Relaxed structures from a DFT study of interstitial Mo inside the layer in free-standing monolayer 2H-MoTe2

They can include metastable forms and reference structures, such as a clean host or a free molecule. Learned potentials proposed many of the starting structures, and made any amorphous part.

A slab (Mo37Te72, charge +1, net moment 3 μB), relaxed in r2SCAN+rVV10:
109
Lattice="21.2375 0 0 -10.6187 18.3922 0 0 0 20" pbc="T T F"
Te 0.002 2.255 8.144
Te -1.775 5.289 8.111
Te 1.779 5.289 8.112
Te -6.967 14.244 8.145
Te 6.97 14.244 8.143
Te -5.146 17.275 8.101
Te 5.149 17.275 8.101
Te 7.072 2.027 8.206
Te 10.62 2.049 8.197
Te 14.167 2.027 8.207
Te 5.3 5.097 8.208
Te 8.847 5.104 8.212
Te 12.393 5.104 8.212
Te 15.941 5.097 8.207
Te -3.56 8.206 8.207
Te 0.002 8.246 8.202
Te 3.563 8.206 8.207
Te 7.093 8.166 8.196
Te 10.62 8.177 8.205
Te 14.148 8.166 8.196
Te -5.299 11.218 8.198
Te -1.76 11.241 8.189
Te 1.763 11.241 8.188
Te 5.302 11.218 8.199
Te 8.846 11.246 8.212
Te 12.394 11.246 8.211
Te -3.486 14.258 8.203
Te 0.001 14.284 8.189
Te 3.488 14.258 8.203
Te -8.739 17.26 8.199
Te 8.742 17.261 8.201
Te -1.736 17.356 8.206
Te 1.738 17.356 8.205
Te 3.469 1.975 8.303
Te 17.771 1.975 8.302
Te 10.62 14.353 8.259
Mo 10.62 0.013 10
Mo 1.462 0.817 9.999
Mo 19.778 0.82 9.999
Mo 8.847 3.049 10
Mo 12.393 3.05 10
Mo 5.315 3.056 10
Mo 15.926 3.057 10
Mo -1.71 3.428 9.999
Mo 1.714 3.426 10
Mo 7.067 6.129 10
Mo 10.621 6.131 10
Mo 14.173 6.129 10
Mo -3.528 6.157 10
Mo 0.002 6.204 10
Mo 3.531 6.157 10
Mo -1.777 9.226 10
Mo 1.78 9.226 10
Mo 5.335 9.192 10
Mo 8.845 9.191 10
Mo 12.395 9.191 10
Mo 15.906 9.192 10
Mo -3.518 12.224 10
Mo 3.521 12.224 10
Mo -7.042 12.257 10
Mo 0.002 12.253 10
Mo 7.045 12.258 10
Mo 10.62 12.257 10
Mo -8.643 15.2 10
Mo 8.645 15.199 10
Mo -5.235 15.3 10
Mo -1.738 15.302 10
Mo 1.741 15.303 10
Mo 5.239 15.3 10
Mo -6.789 18.107 10
Mo 6.791 18.111 10
Mo -3.519 18.359 10
Mo 3.52 18.357 10
Te 3.469 1.975 11.697
Te 17.771 1.975 11.698
Te 10.62 14.353 11.741
Te 7.072 2.027 11.794
Te 10.62 2.049 11.803
Te 14.168 2.027 11.792
Te 5.3 5.097 11.792
Te 8.847 5.104 11.788
Te 12.394 5.104 11.788
Te 15.941 5.097 11.792
Te -3.56 8.206 11.793
Te 0.002 8.246 11.798
Te 3.563 8.206 11.793
Te 7.093 8.166 11.804
Te 10.62 8.176 11.795
Te 14.148 8.166 11.803
Te -5.299 11.218 11.801
Te -1.76 11.241 11.811
Te 1.763 11.241 11.812
Te 5.302 11.219 11.801
Te 8.846 11.246 11.788
Te 12.394 11.246 11.789
Te -3.486 14.258 11.797
Te 0.002 14.284 11.811
Te 3.489 14.258 11.796
Te -8.74 17.26 11.8
Te 8.742 17.261 11.798
Te -1.736 17.356 11.793
Te 1.738 17.356 11.795
Te 0.001 2.255 11.855
Te -1.775 5.289 11.888
Te 1.778 5.289 11.887
Te -6.967 14.244 11.855
Te 6.97 14.245 11.856
Te -5.146 17.275 11.899
Te 5.149 17.275 11.899

A slab (Mo37Te72, charge +2), relaxed in HSE06:
109
Lattice="21.0747 0 0 -10.5374 18.2512 0 0 0 20" pbc="T T F"
Te -1.755 5.254 8.073
Te -8.62 17.146 8.07
Te 5.11 17.148 8.072
Te 3.55 2.019 8.21
Te 7.044 2.036 8.199
Te 10.521 2.036 8.2
Te 14.014 2.019 8.211
Te 0.058 2.062 8.244
Te 17.507 2.062 8.248
Te 1.766 5.107 8.211
Te 5.277 5.075 8.217
Te 8.783 5.078 8.202
Te 12.288 5.075 8.22
Te 15.798 5.107 8.211
Te 3.528 8.124 8.199
Te 7.032 8.109 8.201
Te 10.533 8.109 8.201
Te 14.037 8.124 8.2
Te -3.529 8.153 8.218
Te 0.019 8.154 8.216
Te 5.267 11.136 8.197
Te 8.782 11.146 8.216
Te 12.298 11.135 8.198
Te -5.263 11.156 8.196
Te -1.755 11.165 8.2
Te 1.753 11.157 8.196
Te -6.997 14.159 8.215
Te -3.501 14.19 8.2
Te -0.008 14.191 8.2
Te 3.487 14.16 8.215
Te 6.999 14.171 8.208
Te 10.566 14.17 8.207
Te -5.222 17.234 8.215
Te -1.755 17.234 8.197
Te 1.712 17.234 8.217
Te 8.782 17.172 8.246
Mo 7.056 0.013 9.997
Mo 10.508 0.014 9.998
Mo 19.322 1.015 10.002
Mo 5.291 3.029 9.998
Mo 12.274 3.028 10
Mo 1.84 3.09 10.001
Mo 8.783 3.055 9.998
Mo 15.723 3.092 10.003
Mo -1.752 3.488 10.004
Mo -3.489 6.107 10.001
Mo -0.021 6.109 10
Mo 3.512 6.11 9.998
Mo 7.034 6.09 9.997
Mo 10.53 6.09 9.998
Mo 14.055 6.11 10
Mo 1.783 9.146 9.996
Mo 5.28 9.121 9.996
Mo 8.783 9.117 9.996
Mo 12.284 9.12 9.997
Mo 15.781 9.147 9.998
Mo -1.754 9.151 9.997
Mo 3.51 12.136 9.996
Mo 14.056 12.135 9.996
Mo -3.511 12.169 9.996
Mo 0 12.169 9.995
Mo 7.002 12.158 9.996
Mo 10.563 12.159 9.996
Mo 8.783 15.112 9.999
Mo -8.749 15.218 9.997
Mo -5.246 15.199 9.996
Mo -1.754 15.209 9.996
Mo 1.736 15.198 9.997
Mo 5.239 15.219 9.998
Mo -10.149 18.031 10
Mo 6.642 18.03 10.002
Mo -7.014 18.22 9.998
Mo 3.505 18.222 10
Te 3.552 2.018 11.788
Te 7.044 2.035 11.796
Te 10.519 2.035 11.797
Te 14.013 2.018 11.791
Te 0.059 2.061 11.759
Te 17.506 2.062 11.757
Te 1.767 5.108 11.789
Te 5.278 5.076 11.779
Te 8.782 5.078 11.793
Te 12.286 5.076 11.779
Te 15.798 5.109 11.791
Te 3.529 8.126 11.795
Te 7.032 8.11 11.792
Te 10.532 8.11 11.793
Te 14.036 8.126 11.796
Te -3.529 8.156 11.78
Te 0.02 8.157 11.78
Te 5.266 11.136 11.795
Te 8.783 11.146 11.776
Te 12.299 11.136 11.795
Te -5.262 11.158 11.797
Te -1.755 11.167 11.792
Te 1.753 11.158 11.795
Te -6.995 14.159 11.777
Te -3.501 14.19 11.791
Te -0.009 14.19 11.792
Te 3.486 14.159 11.778
Te 6.998 14.169 11.787
Te 10.567 14.168 11.788
Te -5.221 17.232 11.779
Te -1.755 17.232 11.796
Te 1.71 17.232 11.78
Te 8.783 17.17 11.756
Te -1.755 5.257 11.93
Te -8.618 17.144 11.927
Te 5.109 17.146 11.929

A slab (Mo37Te72, charge +2, net moment 2 μB), relaxed in HSE06:
109
Lattice="21.0747 0 0 -10.5374 18.2512 0 0 0 20" pbc="T T F"
Te 0.001 2.255 8.148
Te -1.76 5.274 8.111
Te 1.76 5.274 8.113
Te -5.117 17.155 8.102
Te 5.117 17.155 8.101
Te 7.02 2.018 8.213
Te 10.537 2.038 8.199
Te 14.055 2.018 8.213
Te 5.261 5.068 8.211
Te 8.778 5.067 8.218
Te 12.297 5.067 8.217
Te 15.815 5.068 8.208
Te 7.038 8.105 8.202
Te 10.537 8.104 8.205
Te 14.037 8.105 8.201
Te -3.54 8.157 8.218
Te 0.001 8.205 8.204
Te 3.541 8.157 8.219
Te -5.266 11.144 8.198
Te 5.267 11.144 8.199
Te 8.777 11.143 8.217
Te 12.298 11.143 8.217
Te -1.751 11.171 8.198
Te 1.752 11.172 8.197
Te -6.951 14.149 8.177
Te 6.952 14.149 8.178
Te -3.476 14.162 8.213
Te 0 14.191 8.198
Te 3.476 14.162 8.214
Te 10.538 14.19 8.223
Te -8.676 17.138 8.219
Te 8.674 17.138 8.218
Te -1.727 17.235 8.213
Te 1.727 17.234 8.212
Te 3.434 1.987 8.309
Te 17.641 1.984 8.306
Mo 10.538 0.022 10
Mo 1.461 0.847 10
Mo 19.616 0.848 9.998
Mo 5.28 3.048 10
Mo 8.781 3.027 10
Mo 12.294 3.028 9.999
Mo 15.797 3.048 9.998
Mo -1.689 3.441 9.998
Mo 1.69 3.441 10
Mo -3.506 6.113 9.999
Mo 3.506 6.113 10
Mo 7.009 6.086 10
Mo 10.538 6.084 10
Mo 14.067 6.086 9.999
Mo 0 6.179 10
Mo 5.303 9.139 10.001
Mo 8.782 9.11 10
Mo 12.293 9.11 10
Mo 15.773 9.139 10
Mo -1.764 9.168 10
Mo 1.764 9.169 10.001
Mo -3.506 12.141 10
Mo 3.506 12.141 10.001
Mo -6.999 12.159 10
Mo 0 12.176 10.001
Mo 7 12.159 10.001
Mo 10.538 12.156 10.001
Mo -8.674 15.083 10
Mo 8.676 15.083 10.001
Mo -5.223 15.2 10
Mo -1.734 15.2 10
Mo 1.734 15.2 10.001
Mo 5.223 15.2 10.001
Mo -6.733 17.988 10
Mo 6.734 17.99 9.999
Mo -3.502 18.226 10
Mo 3.502 18.226 10
Te 3.435 1.986 11.691
Te 17.64 1.986 11.689
Te 7.02 2.018 11.788
Te 10.538 2.038 11.801
Te 14.056 2.019 11.786
Te 5.261 5.068 11.79
Te 8.778 5.067 11.782
Te 12.298 5.067 11.782
Te 15.815 5.067 11.789
Te 7.038 8.105 11.799
Te 10.538 8.104 11.795
Te 14.037 8.105 11.798
Te -3.54 8.156 11.781
Te 0 8.204 11.796
Te 3.54 8.157 11.782
Te -5.266 11.143 11.802
Te 5.266 11.144 11.802
Te 8.777 11.142 11.785
Te 12.298 11.142 11.784
Te -1.752 11.171 11.803
Te 1.752 11.171 11.804
Te -6.951 14.149 11.824
Te 6.952 14.149 11.824
Te -3.476 14.162 11.787
Te 0 14.191 11.803
Te 3.476 14.162 11.788
Te 10.538 14.19 11.778
Te -8.674 17.139 11.782
Te 8.675 17.139 11.781
Te -1.727 17.235 11.788
Te 1.727 17.235 11.788
Te -0.001 2.255 11.851
Te -1.761 5.273 11.887
Te 1.76 5.274 11.888
Te -5.117 17.155 11.899
Te 5.118 17.156 11.898

A slab (Mo37Te72, charge +2), relaxed in HSE06:
109
Lattice="21.0747 0 0 -10.5374 18.2512 0 0 0 20" pbc="T T F"
Te -0.001 2.197 8.146
Te -1.76 5.244 8.12
Te 1.759 5.245 8.118
Te -5.074 17.147 8.101
Te 5.075 17.148 8.103
Te 7.031 2.02 8.208
Te 10.538 2.041 8.201
Te 14.046 2.02 8.211
Te 5.266 5.062 8.211
Te 8.782 5.076 8.218
Te 12.295 5.076 8.219
Te 15.809 5.061 8.214
Te -3.544 8.143 8.222
Te 3.543 8.144 8.22
Te 7.044 8.117 8.203
Te 10.538 8.123 8.203
Te 14.032 8.117 8.206
Te 0 8.182 8.203
Te -5.273 11.152 8.202
Te -1.752 11.152 8.201
Te 1.752 11.152 8.199
Te 5.273 11.152 8.2
Te 8.792 11.177 8.217
Te 12.284 11.176 8.217
Te -3.447 14.142 8.193
Te 3.448 14.143 8.194
Te -6.94 14.181 8.225
Te 0 14.171 8.192
Te 6.94 14.182 8.223
Te 10.537 14.254 8.186
Te -8.604 17.144 8.173
Te 8.606 17.145 8.177
Te -1.716 17.222 8.216
Te 1.717 17.223 8.216
Te 3.445 1.967 8.316
Te 17.63 1.968 8.319
Mo 10.538 0.02 10
Mo 1.464 0.808 9.998
Mo 19.611 0.811 10.003
Mo 5.29 3.038 9.999
Mo 8.783 3.035 10
Mo 12.292 3.036 10.001
Mo 15.785 3.039 10.003
Mo -1.678 3.401 10.003
Mo 1.679 3.4 9.999
Mo -3.507 6.097 10.003
Mo 3.507 6.097 9.999
Mo 7.013 6.093 9.999
Mo 10.538 6.101 10
Mo 14.062 6.093 10.002
Mo 0 6.157 10.001
Mo -1.763 9.148 10.001
Mo 1.763 9.148 10
Mo 5.304 9.143 9.999
Mo 8.79 9.136 9.999
Mo 12.285 9.136 10.001
Mo 15.771 9.143 10.001
Mo -3.502 12.141 10.001
Mo 3.502 12.14 9.999
Mo -7.013 12.167 10
Mo 0 12.161 10
Mo 7.012 12.167 9.999
Mo 10.538 12.231 10
Mo 8.731 15.15 10
Mo -8.732 15.153 9.999
Mo -5.138 15.2 10
Mo -1.727 15.174 10
Mo 1.727 15.175 10
Mo 5.14 15.2 10
Mo -6.719 17.956 9.999
Mo 6.718 17.959 10.002
Mo -3.484 18.232 10
Mo 3.483 18.232 10.001
Te 3.445 1.967 11.682
Te 17.63 1.967 11.686
Te 7.03 2.02 11.79
Te 10.537 2.04 11.8
Te 14.044 2.019 11.792
Te 5.266 5.062 11.787
Te 8.78 5.077 11.781
Te 12.293 5.077 11.783
Te 15.808 5.062 11.791
Te -3.543 8.145 11.781
Te 3.544 8.144 11.779
Te 7.043 8.117 11.795
Te 10.537 8.124 11.797
Te 14.031 8.118 11.797
Te 0.001 8.182 11.797
Te -5.273 11.153 11.8
Te -1.752 11.152 11.8
Te 1.752 11.152 11.8
Te 5.273 11.152 11.798
Te 8.792 11.177 11.781
Te 12.283 11.177 11.783
Te -3.447 14.143 11.807
Te 3.448 14.142 11.806
Te -6.94 14.182 11.775
Te 0 14.171 11.808
Te 6.94 14.18 11.777
Te 10.537 14.253 11.813
Te -8.606 17.144 11.825
Te 8.605 17.143 11.825
Te -1.717 17.222 11.784
Te 1.716 17.222 11.785
Te 0.002 2.197 11.855
Te -1.759 5.246 11.884
Te 1.761 5.244 11.882
Te -5.075 17.148 11.898
Te 5.075 17.147 11.899

A slab (Mo37Te72, charge +2), relaxed in HSE06:
109
Lattice="21.0747 0 0 -10.5374 18.2512 0 0 0 20" pbc="T T F"
Te 0.002 2.255 8.146
Te -1.76 5.274 8.111
Te 1.76 5.274 8.114
Te -5.117 17.156 8.102
Te 5.117 17.155 8.102
Te 7.02 2.019 8.213
Te 10.537 2.039 8.2
Te 14.054 2.019 8.212
Te 5.261 5.068 8.211
Te 8.778 5.068 8.218
Te 12.297 5.068 8.218
Te 15.814 5.068 8.209
Te 7.038 8.106 8.202
Te 10.537 8.106 8.205
Te 14.037 8.106 8.201
Te -3.54 8.157 8.218
Te 0.001 8.205 8.204
Te 3.54 8.157 8.219
Te -5.266 11.145 8.2
Te 5.266 11.145 8.201
Te 8.777 11.144 8.217
Te 12.298 11.145 8.217
Te -1.751 11.171 8.198
Te 1.752 11.171 8.198
Te -6.948 14.149 8.173
Te 6.948 14.148 8.173
Te -3.475 14.162 8.214
Te 0 14.191 8.198
Te 3.476 14.162 8.214
Te 10.538 14.193 8.227
Te -8.676 17.136 8.219
Te 8.675 17.135 8.218
Te -1.727 17.235 8.213
Te 1.727 17.235 8.213
Te 3.434 1.987 8.309
Te 17.641 1.983 8.306
Mo 10.538 0.023 10
Mo 1.459 0.846 10
Mo 19.618 0.846 9.998
Mo 5.28 3.047 10
Mo 8.781 3.028 10
Mo 12.294 3.029 9.999
Mo 15.797 3.047 9.998
Mo -1.688 3.44 9.998
Mo 1.689 3.44 10
Mo -3.506 6.113 9.999
Mo 3.506 6.114 10.001
Mo 7.009 6.086 10.001
Mo 10.538 6.085 10
Mo 14.067 6.086 9.999
Mo -0.001 6.179 10
Mo 5.303 9.139 10.001
Mo 8.782 9.111 10.001
Mo 12.293 9.112 10
Mo 15.772 9.139 10
Mo -1.763 9.168 10
Mo 1.764 9.169 10.001
Mo -3.505 12.141 10.001
Mo 3.505 12.141 10.001
Mo -6.999 12.163 10
Mo 0 12.177 10.001
Mo 7 12.163 10.001
Mo 10.538 12.155 10.001
Mo -8.667 15.077 10
Mo 8.668 15.077 10
Mo -5.223 15.199 10
Mo -1.733 15.2 10.001
Mo 1.734 15.2 10.001
Mo 5.224 15.2 10
Mo -6.732 17.989 10
Mo 6.734 17.989 9.999
Mo -3.501 18.228 10.001
Mo 3.502 18.227 10
Te 3.434 1.985 11.691
Te 17.641 1.985 11.689
Te 7.02 2.019 11.788
Te 10.538 2.039 11.801
Te 14.056 2.02 11.786
Te 5.261 5.068 11.79
Te 8.778 5.068 11.783
Te 12.298 5.068 11.782
Te 15.815 5.067 11.788
Te 7.038 8.105 11.8
Te 10.538 8.106 11.795
Te 14.037 8.105 11.799
Te -3.54 8.156 11.781
Te 0 8.204 11.796
Te 3.54 8.157 11.782
Te -5.266 11.144 11.801
Te 5.267 11.145 11.802
Te 8.777 11.144 11.785
Te 12.299 11.145 11.784
Te -1.752 11.171 11.803
Te 1.752 11.171 11.804
Te -6.948 14.149 11.828
Te 6.948 14.149 11.828
Te -3.475 14.162 11.787
Te 0 14.191 11.804
Te 3.476 14.163 11.787
Te 10.538 14.194 11.774
Te -8.675 17.136 11.781
Te 8.676 17.136 11.78
Te -1.727 17.235 11.788
Te 1.727 17.236 11.788
Te 0 2.254 11.851
Te -1.761 5.272 11.886
Te 1.76 5.273 11.887
Te -5.117 17.156 11.898
Te 5.119 17.157 11.898

A slab (Mo37Te72, charge +1, net moment 1 μB), relaxed in HSE06:
109
Lattice="21.0747 0 0 -10.5374 18.2512 0 0 0 20" pbc="T T F"
Te -8.6 17.133 8.047
Te -1.768 5.268 8.096
Te 5.089 17.148 8.094
Te 3.546 2.011 8.212
Te 7.045 2.033 8.205
Te 10.526 2.033 8.208
Te 14.027 2.018 8.221
Te 1.759 5.109 8.225
Te 5.273 5.071 8.222
Te 8.784 5.075 8.207
Te 12.293 5.07 8.227
Te 15.803 5.094 8.221
Te 3.523 8.125 8.202
Te 7.03 8.108 8.208
Te 10.534 8.106 8.206
Te 14.04 8.118 8.208
Te -3.531 8.159 8.221
Te 0.016 8.162 8.215
Te 5.262 11.136 8.201
Te 8.782 11.149 8.22
Te 12.299 11.133 8.204
Te -5.261 11.154 8.198
Te -1.757 11.166 8.205
Te 1.749 11.157 8.201
Te -6.992 14.152 8.217
Te -3.501 14.188 8.204
Te -0.013 14.189 8.204
Te 3.475 14.155 8.213
Te 6.992 14.172 8.221
Te 10.569 14.175 8.209
Te -5.214 17.23 8.217
Te -1.754 17.23 8.198
Te 1.704 17.229 8.22
Te 17.544 2.038 8.273
Te 0.023 2.117 8.251
Te 8.714 17.173 8.251
Mo 7.063 0.007 10
Mo 10.503 0.007 10.002
Mo 19.399 0.967 10.01
Mo 5.287 3.023 10
Mo 12.279 3.025 10.006
Mo 1.848 3.08 10.005
Mo 8.784 3.053 10.001
Mo 15.74 3.08 10.012
Mo -1.726 3.488 10.012
Mo -3.503 6.126 10.008
Mo -0.027 6.138 10.006
Mo 3.513 6.115 10.001
Mo 7.034 6.085 9.999
Mo 10.531 6.087 10.001
Mo 14.057 6.104 10.006
Mo 1.778 9.148 10
Mo 5.274 9.122 9.998
Mo 8.784 9.117 9.998
Mo 12.285 9.117 10
Mo -1.754 9.156 10.002
Mo 15.783 9.151 10.002
Mo 3.503 12.136 9.999
Mo 14.062 12.13 9.998
Mo -3.512 12.168 9.999
Mo -0.004 12.169 9.999
Mo 6.998 12.151 9.998
Mo 10.563 12.161 9.998
Mo 8.793 15.11 10.002
Mo -8.738 15.202 9.999
Mo -5.244 15.195 9.998
Mo -1.756 15.208 9.999
Mo 1.73 15.191 10.001
Mo 5.208 15.205 10.003
Mo -10.07 17.984 10.002
Mo 6.653 18.002 10.01
Mo -6.995 18.217 10
Mo 3.479 18.221 10.007
Te 3.549 2.009 11.792
Te 7.044 2.032 11.795
Te 10.522 2.032 11.798
Te 14.022 2.017 11.797
Te 17.544 2.037 11.751
Te 0.028 2.116 11.764
Te 1.764 5.111 11.784
Te 5.274 5.071 11.778
Te 8.781 5.076 11.794
Te 12.289 5.072 11.783
Te 15.801 5.099 11.797
Te 3.526 8.127 11.798
Te 7.03 8.109 11.789
Te 10.532 8.109 11.794
Te 14.038 8.123 11.798
Te -3.531 8.165 11.787
Te 0.018 8.167 11.79
Te 5.262 11.135 11.796
Te 8.782 11.148 11.776
Te 12.299 11.135 11.794
Te -5.262 11.158 11.801
Te -1.757 11.169 11.795
Te 1.749 11.158 11.797
Te -6.991 14.152 11.78
Te -3.502 14.189 11.793
Te -0.014 14.188 11.795
Te 3.474 14.152 11.788
Te 6.992 14.168 11.781
Te 10.571 14.172 11.79
Te -5.213 17.228 11.781
Te -1.756 17.229 11.802
Te 1.7 17.226 11.787
Te 8.717 17.167 11.762
Te -1.766 5.274 11.923
Te 5.087 17.142 11.92
Te -8.597 17.131 11.953

A slab (Mo37Te72, charge +1, net moment 3 μB), relaxed in HSE06:
109
Lattice="21.0747 0 0 -10.5374 18.2512 0 0 0 20" pbc="T T F"
Te -1.762 5.26 8.12
Te 1.763 5.26 8.12
Te -6.901 14.138 8.144
Te 6.902 14.138 8.143
Te -5.1 17.146 8.108
Te 5.1 17.145 8.109
Te 7.023 2.02 8.213
Te 10.537 2.042 8.203
Te 14.052 2.019 8.213
Te 0 2.248 8.156
Te 5.262 5.067 8.215
Te 8.78 5.075 8.219
Te 12.295 5.075 8.219
Te 15.813 5.067 8.214
Te -3.535 8.149 8.215
Te 3.535 8.15 8.215
Te 7.038 8.113 8.203
Te 10.538 8.125 8.213
Te 14.037 8.113 8.203
Te 0 8.191 8.206
Te -5.256 11.137 8.205
Te 5.257 11.137 8.205
Te -1.747 11.159 8.196
Te 1.747 11.159 8.197
Te 8.775 11.171 8.221
Te 12.3 11.171 8.22
Te -3.453 14.151 8.208
Te 0 14.178 8.195
Te 3.453 14.151 8.209
Te -8.664 17.132 8.216
Te 8.665 17.133 8.217
Te -1.721 17.229 8.215
Te 1.721 17.229 8.214
Te 3.445 1.969 8.31
Te 17.63 1.969 8.311
Te 10.538 14.255 8.271
Mo 10.538 0.021 10
Mo 1.459 0.824 9.999
Mo 19.617 0.824 10.001
Mo 5.282 3.043 10
Mo 8.78 3.034 10
Mo 12.294 3.035 10
Mo 15.793 3.044 10
Mo -1.7 3.414 10
Mo 1.7 3.414 9.999
Mo -3.505 6.115 10
Mo 3.505 6.115 10
Mo 7.013 6.092 10
Mo 10.537 6.094 10
Mo 14.063 6.091 10
Mo 0 6.171 10
Mo 5.292 9.128 10
Mo 8.775 9.13 10
Mo 12.3 9.13 10
Mo 15.783 9.128 10
Mo -1.763 9.159 10
Mo 1.763 9.159 10
Mo -3.49 12.135 10
Mo 3.491 12.135 10.001
Mo -6.981 12.169 10
Mo 0 12.165 10
Mo 6.981 12.17 10
Mo 10.538 12.169 10
Mo -8.555 15.073 10
Mo 8.556 15.073 10
Mo -5.182 15.186 10
Mo -1.723 15.188 10
Mo 1.723 15.189 10
Mo 5.183 15.185 10
Mo -6.728 17.974 10
Mo 6.728 17.975 10
Mo -3.489 18.228 10
Mo 3.488 18.227 10
Te 3.445 1.969 11.689
Te 17.63 1.969 11.69
Te 10.537 14.255 11.73
Te 7.023 2.02 11.787
Te 10.538 2.042 11.797
Te 14.052 2.019 11.786
Te 0.001 2.248 11.844
Te 5.262 5.067 11.785
Te 8.78 5.075 11.781
Te 12.295 5.075 11.781
Te 15.813 5.067 11.786
Te -3.535 8.149 11.785
Te 3.535 8.149 11.786
Te 7.038 8.113 11.798
Te 10.538 8.124 11.788
Te 14.037 8.113 11.797
Te 0 8.191 11.795
Te -5.256 11.137 11.796
Te 5.257 11.137 11.796
Te -1.747 11.159 11.804
Te 1.747 11.159 11.804
Te 8.775 11.171 11.78
Te 12.3 11.171 11.781
Te -3.453 14.151 11.792
Te 0 14.179 11.806
Te 3.453 14.151 11.792
Te -8.666 17.133 11.784
Te 8.664 17.132 11.784
Te -1.721 17.229 11.786
Te 1.721 17.229 11.787
Te -1.762 5.26 11.88
Te 1.763 5.259 11.88
Te -6.902 14.139 11.857
Te 6.902 14.138 11.858
Te -5.1 17.146 11.892
Te 5.1 17.145 11.891

A slab (Mo37Te72, charge +1, net moment 1 μB), relaxed in HSE06:
109
Lattice="21.0747 0 0 -10.5374 18.2512 0 0 0 20" pbc="T T F"
Te 0 2.266 8.14
Te -1.76 5.283 8.114
Te 1.76 5.283 8.115
Te -5.121 17.147 8.111
Te 5.121 17.147 8.111
Te 7.015 2.012 8.215
Te 10.537 2.03 8.203
Te 14.06 2.012 8.215
Te 5.258 5.061 8.213
Te 8.776 5.06 8.22
Te 12.298 5.06 8.22
Te 15.817 5.061 8.212
Te 7.035 8.101 8.206
Te 10.537 8.098 8.205
Te 14.04 8.101 8.205
Te -3.54 8.159 8.218
Te 0 8.21 8.2
Te 3.541 8.159 8.218
Te -5.266 11.146 8.197
Te 5.266 11.145 8.198
Te 8.775 11.136 8.218
Te 12.3 11.137 8.219
Te -1.752 11.17 8.2
Te 1.753 11.17 8.2
Te -6.956 14.157 8.2
Te -3.468 14.154 8.204
Te 0 14.186 8.196
Te 3.469 14.155 8.204
Te 6.957 14.157 8.2
Te 10.538 14.167 8.2
Te -8.696 17.137 8.238
Te 8.698 17.138 8.239
Te -1.729 17.226 8.216
Te 1.73 17.226 8.216
Te 3.424 1.978 8.309
Te 17.65 1.979 8.309
Mo 10.538 0.012 10
Mo 1.433 0.879 10
Mo 19.641 0.881 10
Mo 5.273 3.041 10
Mo 8.779 3.022 10
Mo 12.296 3.022 10
Mo 15.802 3.042 10
Mo -1.684 3.452 10
Mo 1.684 3.451 10
Mo -3.509 6.12 10
Mo 3.51 6.12 10
Mo 7.007 6.079 10
Mo 10.537 6.079 10
Mo 14.068 6.08 10
Mo 0 6.197 10
Mo 5.298 9.141 10
Mo 8.785 9.103 10
Mo 12.29 9.102 10
Mo 15.776 9.142 10
Mo -1.762 9.167 10
Mo 1.763 9.167 10
Mo -6.997 12.146 10
Mo -3.505 12.142 10
Mo 3.506 12.143 10
Mo 6.998 12.146 10
Mo 0 12.174 10
Mo 10.536 12.152 10
Mo 8.732 15.071 10
Mo 12.343 15.071 10
Mo -5.184 15.192 10
Mo -1.734 15.185 10
Mo 1.734 15.185 10
Mo 5.185 15.192 10
Mo -6.751 17.986 10
Mo 6.752 17.987 10
Mo -3.5 18.223 10
Mo 3.501 18.223 10
Te 3.424 1.979 11.69
Te 17.651 1.979 11.691
Te 7.014 2.012 11.785
Te 10.538 2.03 11.797
Te 14.06 2.012 11.785
Te 5.258 5.061 11.787
Te 8.776 5.06 11.78
Te 12.299 5.06 11.78
Te 15.817 5.061 11.788
Te 7.035 8.101 11.795
Te 10.537 8.098 11.795
Te 14.04 8.101 11.795
Te -3.54 8.159 11.782
Te 0 8.21 11.8
Te 3.541 8.159 11.783
Te -5.266 11.145 11.803
Te 5.267 11.145 11.803
Te 8.775 11.136 11.782
Te 12.3 11.137 11.781
Te -1.752 11.17 11.8
Te 1.753 11.17 11.8
Te -6.956 14.157 11.799
Te -3.468 14.154 11.796
Te 0 14.186 11.804
Te 3.469 14.155 11.796
Te 6.957 14.157 11.8
Te 10.538 14.167 11.8
Te -8.697 17.137 11.762
Te 8.698 17.138 11.761
Te -1.729 17.226 11.784
Te 1.73 17.226 11.784
Te 0 2.266 11.86
Te -1.76 5.283 11.885
Te 1.76 5.282 11.885
Te -5.121 17.147 11.889
Te 5.121 17.147 11.889
